Relaxed structures: P63/mmc Zr(10-10) on P4/nmm BaHBr(001)

6 cells of Zr(10-10) on 5 of BaHBr(001), with [0001] along [120]; the film is strained by +4.0% and −1.7% in the plane and −1.2% along its normal. The learned potential PET-MAD placed the film on the substrate, for up to three pairs of terminations. DFT then relaxed up to 6 Å on each side of the interface, with the rest of the substrate held and the rest of the film rigid, and the same atoms of each slab alone.

The interface (Ba30Br30H30Zr60), relaxed in r2SCAN+rVV10:
150
Lattice="4.5178 9.0355 0 -9.0355 4.5178 0 0 0 48" pbc="T T F"
Br -6.778 4.52 7.201
Br -2.26 4.52 7.201
Br 2.258 4.52 7.201
Br -2.26 9.038 7.201
Br 2.258 9.038 7.201
Ba -4.517 2.261 8.374
Ba 0 2.261 8.374
Ba -4.517 6.779 8.374
Ba 0 6.779 8.374
Ba -4.517 11.296 8.374
H 0 0 9.785
H -2.264 2.257 9.786
H -4.518 4.518 9.785
H 0 4.518 9.785
H -6.782 6.775 9.786
H -2.264 6.775 9.786
H 2.254 6.775 9.786
H -4.518 9.035 9.785
H 0 9.035 9.785
H -2.264 11.293 9.786
Ba -6.781 4.521 11.203
Ba -2.264 4.521 11.203
Ba 2.254 4.521 11.203
Ba -2.264 9.038 11.203
Ba 2.254 9.038 11.203
Br -4.518 2.259 12.289
Br 0 2.259 12.289
Br -4.518 6.777 12.289
Br 0 6.777 12.289
Br -4.518 11.294 12.289
Br -6.777 4.518 14.579
Br -2.259 4.518 14.579
Br 2.259 4.518 14.579
Br -2.259 9.036 14.579
Br 2.259 9.036 14.579
Ba -4.518 2.259 15.676
Ba 0 2.259 15.676
Ba -4.518 6.777 15.676
Ba 0 6.777 15.676
Ba -4.518 11.294 15.676
H 0 0 17.103
H -2.259 2.259 17.103
H -4.518 4.518 17.103
H 0 4.518 17.103
H -6.777 6.777 17.103
H -2.259 6.777 17.103
H 2.259 6.777 17.103
H -4.518 9.036 17.103
H 0 9.036 17.103
H -2.259 11.294 17.103
Ba -6.777 4.518 18.531
Ba -2.259 4.518 18.531
Ba 2.259 4.518 18.531
Ba -2.259 9.036 18.531
Ba 2.259 9.036 18.531
Br -4.518 2.259 19.627
Br 0 2.259 19.627
Br -4.518 6.777 19.627
Br 0 6.777 19.627
Br -4.518 11.294 19.627
Br -6.777 4.518 21.918
Br -2.259 4.518 21.918
Br 2.259 4.518 21.918
Br -2.259 9.036 21.918
Br 2.259 9.036 21.918
Ba -0.014 2.26 22.985
Ba -4.51 6.819 23.038
Ba -4.512 11.286 22.978
Ba -0.007 11.284 22.983
Ba 0.001 6.739 23.054
H -2.285 2.21 24.438
H -4.497 4.487 24.389
H -2.255 6.776 24.377
H -6.837 6.861 24.438
H -0.016 9.048 24.419
H -4.517 13.529 24.443
H 0.006 4.418 24.473
H 2.34 6.705 24.506
H -4.531 9.153 24.508
H -2.268 11.327 24.457
Ba -6.747 4.621 25.759
Ba 2.245 8.966 25.807
Ba -2.273 4.454 25.855
Ba -2.246 9.062 25.898
Ba 2.236 4.498 26.029
Br -4.474 6.795 26.565
Br -0.073 6.73 26.658
Br -0.031 11.293 26.906
Br -0.147 2.056 27.073
Br -4.126 11.565 27.29
Zr -0.992 6.171 29.242
Zr -3.969 7.231 29.234
Zr -1.743 11.882 29.272
Zr 4.273 9.001 29.369
Zr 1.162 10.465 29.404
Zr -0.63 3.11 29.809
Zr -4.411 10.277 29.827
Zr 2.002 4.404 30.029
Zr 1.586 7.583 30.147
Zr -3.489 4.396 30.156
Zr -6.535 5.782 30.174
Zr -1.536 8.986 30.214
Zr -3.317 12.598 31.931
Zr 0.283 5.265 32.049
Zr 2.836 9.817 31.971
Zr -0.295 11.258 31.995
Zr -2.491 6.682 32.09
Zr -5.278 8.167 32.056
Zr 0.983 2.178 32.646
Zr 3.041 6.716 32.693
Zr 0.171 8.28 32.82
Zr -2.17 3.667 32.881
Zr -5.165 5.155 32.855
Zr -2.838 9.718 32.905
Zr 2.017 4.442 34.767
Zr -0.995 5.948 34.767
Zr -4.007 7.454 34.767
Zr 4.276 8.96 34.767
Zr 1.264 10.466 34.767
Zr -1.748 11.972 34.767
Zr -0.62 2.935 35.615
Zr -3.632 4.441 35.615
Zr -6.644 5.947 35.615
Zr 1.639 7.453 35.615
Zr -1.373 8.959 35.615
Zr -4.385 10.464 35.615
Zr 0.514 5.198 37.55
Zr -2.498 6.704 37.55
Zr -5.51 8.21 37.55
Zr 2.773 9.716 37.55
Zr -0.239 11.222 37.55
Zr -3.251 12.727 37.55
Zr 0.888 2.181 38.313
Zr -2.124 3.687 38.313
Zr -5.136 5.193 38.313
Zr 3.147 6.699 38.313
Zr 0.135 8.205 38.313
Zr -2.877 9.711 38.313
Zr 2.015 4.445 40.198
Zr -0.997 5.951 40.198
Zr -4.008 7.457 40.198
Zr 4.274 8.963 40.198
Zr 1.262 10.469 40.198
Zr -1.75 11.975 40.198
Zr -0.623 2.938 40.903
Zr -3.635 4.444 40.903
Zr -6.647 5.949 40.903
Zr 1.636 7.455 40.903
Zr -1.376 8.961 40.903
Zr -4.388 10.467 40.903

The strained slab of P63/mmc Zr(10-10) alone (Zr60), relaxed in r2SCAN+rVV10:
60
Lattice="4.5178 9.0355 0 -9.0355 4.5178 0 0 0 25.6" pbc="T T F"
Zr 1.988 4.402 6.923
Zr -0.996 5.891 6.929
Zr -4.031 7.409 6.928
Zr 4.249 8.915 6.934
Zr 1.222 10.43 6.917
Zr -1.74 11.915 6.927
Zr -0.644 2.89 7.727
Zr -3.644 4.397 7.727
Zr -6.662 5.902 7.733
Zr 1.615 7.416 7.727
Zr -1.39 8.91 7.725
Zr -4.403 10.421 7.733
Zr 0.505 5.145 9.636
Zr -2.515 6.656 9.631
Zr -5.532 8.163 9.638
Zr 2.743 9.673 9.633
Zr -0.251 11.169 9.638
Zr -3.261 12.675 9.631
Zr 0.872 2.132 10.443
Zr -2.137 3.647 10.447
Zr -5.151 5.15 10.442
Zr 3.135 6.659 10.441
Zr 0.119 8.157 10.447
Zr -2.894 9.667 10.443
Zr 2.004 4.395 12.378
Zr -1.008 5.901 12.378
Zr -4.02 7.407 12.378
Zr 4.263 8.913 12.378
Zr 1.251 10.419 12.378
Zr -1.761 11.925 12.378
Zr -0.633 2.888 13.227
Zr -3.645 4.394 13.227
Zr -6.657 5.9 13.227
Zr 1.626 7.406 13.227
Zr -1.386 8.912 13.227
Zr -4.398 10.417 13.227
Zr 0.501 5.151 15.161
Zr -2.511 6.657 15.161
Zr -5.523 8.163 15.161
Zr 2.76 9.668 15.161
Zr -0.252 11.174 15.161
Zr -3.264 12.68 15.161
Zr 0.875 2.134 15.925
Zr -2.137 3.64 15.925
Zr -5.148 5.146 15.925
Zr 3.134 6.652 15.925
Zr 0.122 8.158 15.925
Zr -2.89 9.664 15.925
Zr 2.002 4.398 17.81
Zr -1.01 5.904 17.81
Zr -4.021 7.41 17.81
Zr 4.261 8.915 17.81
Zr 1.249 10.421 17.81
Zr -1.762 11.927 17.81
Zr -0.636 2.89 18.515
Zr -3.648 4.396 18.515
Zr -6.66 5.902 18.515
Zr 1.623 7.408 18.515
Zr -1.389 8.914 18.515
Zr -4.401 10.42 18.515
